Relaxed structures from a DFT study of B on C's site next to O on C's site in C (Fd-3m)

They can include metastable forms, forms that only their symmetry keeps from distorting, and reference structures, such as a clean host or a free molecule. Many lattices were held, and may come from another functional. Learned potentials proposed many of the starting structures, and made any amorphous part.

A supercell with the defect (1 B, 214 C and 1 O atoms, charge +1), relaxed in r2SCAN:
216
Lattice="0 0 10.6793 0 -10.6793 0 10.6793 0 0" pbc="T T T"
C 0.444 -10.235 0.445
C 4.006 -10.234 0.444
C 7.566 -10.236 0.445
C 2.225 -8.457 0.445
C 5.79 -8.46 0.445
C 9.343 -8.456 0.446
C 4.025 -6.694 0.413
C 7.564 -6.675 0.444
O 2.197 -4.866 0.417
C 5.787 -4.895 0.445
C 9.34 -4.895 0.445
C 0.439 -3.109 0.441
C 7.565 -3.114 0.445
C 2.225 -1.331 0.445
C 5.786 -1.334 0.446
C 9.343 -1.333 0.443
C 0.444 -6.678 0.454
C 4.009 -3.114 0.454
C 3.115 -9.345 1.335
C 6.677 -9.347 1.334
C 10.23 -9.348 1.336
C 1.33 -7.576 1.343
C 4.902 -7.572 1.329
C 8.454 -7.564 1.334
C 6.675 -5.785 1.335
C 10.23 -5.782 1.333
C 4.907 -4 1.343
C 8.452 -4.004 1.336
C 3.113 -2.22 1.333
C 6.678 -2.221 1.336
C 10.226 -2.216 1.342
C 1.334 -0.443 1.336
C 4.895 -0.444 1.334
C 8.454 -0.444 1.336
B 3.173 -5.842 1.392
C 1.273 -3.942 1.391
C 2.225 -10.234 2.225
C 5.785 -10.234 2.225
C 9.342 -10.235 2.225
C 0.437 -8.462 2.224
C 4.005 -8.455 2.224
C 7.565 -8.455 2.225
C 2.193 -6.695 2.244
C 5.785 -6.674 2.224
C 9.343 -6.676 2.226
C 0.444 -4.904 2.228
C 4.025 -4.863 2.244
C 7.564 -4.895 2.225
C 2.235 -3.114 2.228
C 5.792 -3.107 2.224
C 9.34 -3.113 2.227
C 0.443 -1.331 2.227
C 4.006 -1.334 2.226
C 7.565 -1.332 2.225
C 1.334 -9.346 3.116
C 4.894 -9.344 3.114
C 8.453 -9.344 3.115
C 3.109 -7.572 3.122
C 6.674 -7.564 3.114
C 10.232 -7.566 3.116
C 1.33 -5.793 3.126
C 4.902 -5.779 3.122
C 8.454 -5.784 3.115
C 3.123 -4 3.126
C 6.676 -4.003 3.116
C 10.229 -3.997 3.12
C 1.327 -2.219 3.12
C 4.896 -2.222 3.116
C 8.452 -2.222 3.117
C 3.115 -0.444 3.115
C 6.675 -0.444 3.115
C 10.232 -0.443 3.117
C 0.444 -10.234 4.005
C 4.005 -10.234 4.005
C 7.564 -10.234 4.005
C 2.225 -8.46 4.01
C 5.784 -8.454 4.004
C 9.343 -8.455 4.005
C 0.437 -6.674 4.012
C 4.005 -6.674 4.004
C 7.565 -6.675 4.005
C 2.225 -4.895 4.007
C 5.79 -4.895 4.01
C 9.343 -4.897 4.006
C 0.444 -3.114 4.008
C 4.004 -3.107 4.012
C 7.565 -3.114 4.005
C 2.227 -1.334 4.006
C 5.785 -1.333 4.005
C 9.344 -1.334 4.006
C 3.114 -9.347 4.897
C 6.674 -9.344 4.894
C 10.233 -9.345 4.895
C 1.334 -7.566 4.896
C 4.894 -7.564 4.894
C 8.453 -7.565 4.895
C 3.115 -5.785 4.895
C 6.677 -5.784 4.897
C 10.23 -5.786 4.898
C 1.335 -4.005 4.896
C 4.896 -4.003 4.896
C 8.454 -4.003 4.895
C 3.116 -2.221 4.898
C 6.675 -2.224 4.895
C 10.233 -2.223 4.897
C 1.333 -0.445 4.895
C 4.895 -0.444 4.895
C 8.454 -0.444 4.895
C 2.225 -10.236 5.786
C 5.785 -10.234 5.784
C 9.344 -10.234 5.784
C 0.444 -8.456 5.784
C 4.005 -8.455 5.784
C 7.564 -8.455 5.784
C 2.225 -6.676 5.784
C 5.785 -6.675 5.784
C 9.342 -6.675 5.785
C 0.444 -4.895 5.784
C 4.006 -4.895 5.784
C 7.566 -4.895 5.786
C 2.225 -3.114 5.784
C 5.786 -3.114 5.784
C 9.344 -3.114 5.785
C 0.444 -1.335 5.785
C 4.005 -1.332 5.785
C 7.565 -1.334 5.784
C 1.333 -9.345 6.674
C 4.895 -9.344 6.673
C 8.454 -9.345 6.674
C 3.115 -7.565 6.674
C 6.675 -7.565 6.673
C 10.232 -7.567 6.672
C 1.334 -5.786 6.672
C 4.895 -5.784 6.674
C 8.454 -5.786 6.674
C 3.116 -4.004 6.672
C 6.675 -4.003 6.674
C 10.234 -4.005 6.674
C 1.335 -2.225 6.674
C 4.897 -2.222 6.672
C 8.454 -2.224 6.674
C 3.116 -0.445 6.674
C 6.675 -0.444 6.674
C 10.234 -0.445 6.674
C 0.445 -10.235 7.564
C 4.005 -10.235 7.562
C 7.565 -10.234 7.564
C 2.227 -8.456 7.563
C 5.786 -8.455 7.562
C 9.344 -8.456 7.563
C 0.443 -6.677 7.56
C 4.007 -6.676 7.563
C 7.566 -6.675 7.561
C 2.225 -4.895 7.56
C 5.786 -4.897 7.563
C 9.343 -4.894 7.562
C 0.444 -3.114 7.563
C 4.007 -3.113 7.56
C 7.565 -3.114 7.564
C 2.224 -1.333 7.562
C 5.786 -1.334 7.563
C 9.344 -1.335 7.564
C 1.327 -7.57 8.449
C 3.113 -5.783 8.449
C 10.226 -5.792 8.446
C 1.337 -4.007 8.448
C 4.9 -3.997 8.449
C 3.122 -2.217 8.446
C 3.116 -9.348 8.45
C 6.675 -9.345 8.453
C 10.233 -9.346 8.453
C 4.896 -7.566 8.452
C 8.453 -7.567 8.452
C 6.678 -5.786 8.45
C 8.454 -4.005 8.454
C 6.677 -2.223 8.453
C 10.234 -2.225 8.454
C 1.335 -0.445 8.454
C 4.897 -0.443 8.452
C 8.454 -0.445 8.454
C 2.225 -10.235 9.343
C 5.786 -10.235 9.343
C 9.344 -10.235 9.343
C 0.444 -8.458 9.343
C 4.004 -8.462 9.336
C 7.565 -8.456 9.343
C 2.235 -6.678 9.343
C 5.792 -6.674 9.336
C 9.34 -6.677 9.342
C 0.439 -4.891 9.338
C 4.009 -4.905 9.343
C 7.565 -4.895 9.343
C 2.221 -3.109 9.338
C 5.788 -3.114 9.343
C 9.344 -3.114 9.343
C 0.444 -1.334 9.343
C 4.007 -1.331 9.342
C 7.565 -1.335 9.343
C 1.335 -9.346 10.235
C 4.896 -9.346 10.233
C 8.454 -9.345 10.233
C 3.124 -7.576 10.229
C 6.676 -7.566 10.233
C 10.229 -7.57 10.227
C 1.275 -5.84 10.173
C 4.907 -5.793 10.229
C 8.452 -5.785 10.233
C 6.676 -4.005 10.235
C 10.229 -4.007 10.237
C 3.171 -3.944 10.172
C 1.337 -2.219 10.237
C 4.9 -2.219 10.227
C 8.454 -2.225 10.234
C 3.116 -0.443 10.233
C 6.675 -0.445 10.233
C 10.234 -0.445 10.234
